Relaxed surfaces of ZrTa2C3 (P-3m1)

Miller indices refer to the conventional cell with roughly a = 3.2 Å, c = 7.8 Å. A slab's termination, or an adsorbate's site, needn't be the most stable one. Unless it was free, the lattice is the bulk crystal's, which may come from another functional.

A (10-12) slab (15 C, 10 Ta and 5 Zr atoms), relaxed in PBEsol:
30
Lattice="3.1862 0 0 0 9.5739 0 0 0 24.1249" pbc="T T F"
C 1.593 1.608 7.539
C 1.593 4.71 7.487
C 1.593 8.089 7.549
Zr 0 6.418 7.577
Ta 0 0.053 7.74
Ta 0 3.171 7.684
C 0 3.152 9.743
C 0 0.023 9.808
Ta 1.593 1.579 9.843
Zr 1.593 4.843 9.842
C 0 6.485 9.816
Ta 1.593 8.022 9.837
C 1.593 1.539 12.026
Ta 0 9.56 12.018
Zr 0 3.212 12.062
C 1.593 4.885 12.098
Ta 0 6.437 12.107
C 1.593 7.999 12.062
Zr 1.593 1.58 14.282
Ta 1.593 4.844 14.282
C 0 6.4 14.317
Ta 1.593 7.975 14.288
C 0 9.513 14.309
C 0 3.271 14.382
Ta 0 3.253 16.441
Ta 0 6.37 16.385
Zr 0 0.005 16.548
C 1.593 1.713 16.637
C 1.593 4.815 16.586
C 1.593 7.908 16.576

A (10-13) slab (36 C, 24 Ta and 12 Zr atoms), relaxed in PBEsol:
72
Lattice="6.3724 0 0 1.5931 11.3899 0 0 0 26.3717" pbc="T T F"
Zr 6.36 0.354 7.558
C 1.52 1.73 7.896
C 4.837 1.731 7.895
Ta 3.177 3.1 8.333
Ta 6.366 3.25 8.389
C 1.594 4.695 8.457
C 4.772 4.699 8.452
Ta 3.183 6.172 8.905
Ta 6.371 6.219 8.912
C 1.586 7.717 8.991
C 4.776 7.731 8.998
Zr 3.193 9.34 9.405
Zr 6.357 9.35 9.398
C 1.589 11.021 9.654
C 4.775 10.98 9.772
Ta 1.635 1.088 10.003
Ta 4.728 1.085 10.038
C 3.183 2.678 10.345
C 6.371 2.701 10.37
Ta 1.6 4.218 10.732
Ta 4.761 4.215 10.725
C 3.182 5.773 10.912
C 6.37 5.774 10.913
Zr 1.594 7.409 11.344
Zr 4.777 7.402 11.353
C 3.18 9.023 11.619
C 6.372 9.023 11.62
Ta 1.598 10.574 11.843
Ta 4.767 10.528 11.977
C 1.588 0.665 12.248
C 4.777 0.666 12.232
Ta 3.17 2.175 12.498
Ta 6.377 2.208 12.512
C 1.589 3.723 12.819
C 4.784 3.733 12.821
Zr 3.187 5.363 13.177
Zr 6.372 5.384 13.194
C 1.597 7.024 13.553
C 4.774 7.014 13.551
Ta 3.182 8.539 13.86
Ta 6.389 8.572 13.874
C 1.598 10.082 14.124
C 4.782 10.081 14.14
Ta 4.791 0.219 14.394
Ta 1.588 0.173 14.529
C 3.187 1.724 14.752
C 6.379 1.724 14.753
Zr 1.592 3.338 15.028
Zr 4.781 3.345 15.019
C 3.189 4.973 15.459
C 6.376 4.974 15.46
Ta 1.586 6.529 15.64
Ta 4.797 6.532 15.647
C 3.188 8.046 16.001
C 6.375 8.069 16.026
Ta 4.831 9.662 16.333
Ta 1.551 9.659 16.369
C 6.377 11.157 16.6
C 3.191 11.116 16.717
Zr 3.202 1.397 16.974
Zr 6.365 1.407 16.967
C 1.6 3.03 17.38
C 4.783 3.016 17.373
Ta 3.187 4.528 17.46
Ta 6.376 4.575 17.466
C 4.787 6.048 17.92
C 1.593 6.052 17.915
Ta 3.193 7.497 17.982
Ta 6.381 7.647 18.039
C 1.666 9.017 18.476
C 4.722 9.016 18.476
Zr 3.199 10.393 18.813
